Relaxed point defects in Nb2C (P-31m)

Each is one defect in a periodic cell, named by the atoms that it adds and removes. Nearby atoms may have rearranged, and its site needn't be the most stable one. Unless it was free, the lattice is the bulk crystal's, which may come from another functional.

Ge in place of one Nb atom (C18GeNb35), relaxed in r2SCAN:
54
Lattice="0 9.4071 0 8.1468 -4.7036 0 0 0 -9.8971" pbc="T T T"
C 5.39 0 -9.859
C 2.703 4.704 -9.874
Ge 1.56 0 -8.795
Nb 7.242 -3.112 -8.682
Nb 7.299 0 -8.673
Nb 1.833 3.035 -8.697
Nb 7.242 3.112 -8.682
Nb 4.545 4.704 -8.657
Nb 1.833 6.372 -8.697
Nb 4.539 -1.588 -8.599
Nb 4.539 1.588 -8.599
C 5.46 -3.142 -7.418
C 2.796 -1.6 -7.361
C 2.796 1.6 -7.361
C 0.036 3.134 -7.437
C 5.46 3.142 -7.418
C 0.036 6.273 -7.437
Nb 6.386 -1.594 -6.166
Nb 3.639 0 -6.169
Nb 0.971 1.555 -6.233
Nb 6.386 1.594 -6.166
Nb 0.899 4.704 -6.2
Nb 6.352 4.704 -6.189
Nb 0.971 7.852 -6.233
Nb 3.685 3.141 -6.139
Nb 3.685 6.267 -6.139
C 0.017 0 -4.955
C 5.452 0 -4.941
C 2.704 4.704 -4.93
Nb 7.23 -3.116 -3.725
Nb 4.504 -1.581 -3.706
Nb 1.835 0 -3.717
Nb 7.276 0 -3.706
Nb 4.504 1.581 -3.706
Nb 1.794 3.117 -3.712
Nb 7.23 3.116 -3.725
Nb 4.549 4.704 -3.726
Nb 1.794 6.29 -3.712
C 5.416 -3.115 -2.49
C 8.134 -1.569 -2.464
C 2.7 1.565 -2.468
C 8.134 1.569 -2.464
C 5.416 3.115 -2.49
C 2.7 7.842 -2.468
Nb 6.245 4.704 -1.276
Nb 6.32 -1.567 -1.225
Nb 3.525 0 -1.188
Nb 0.891 1.588 -1.235
Nb 6.32 1.567 -1.225
Nb 3.619 3.125 -1.239
Nb 0.87 4.704 -1.22
Nb 3.619 6.282 -1.239
Nb 0.891 7.819 -1.235
C 7.99 4.704 -0.102
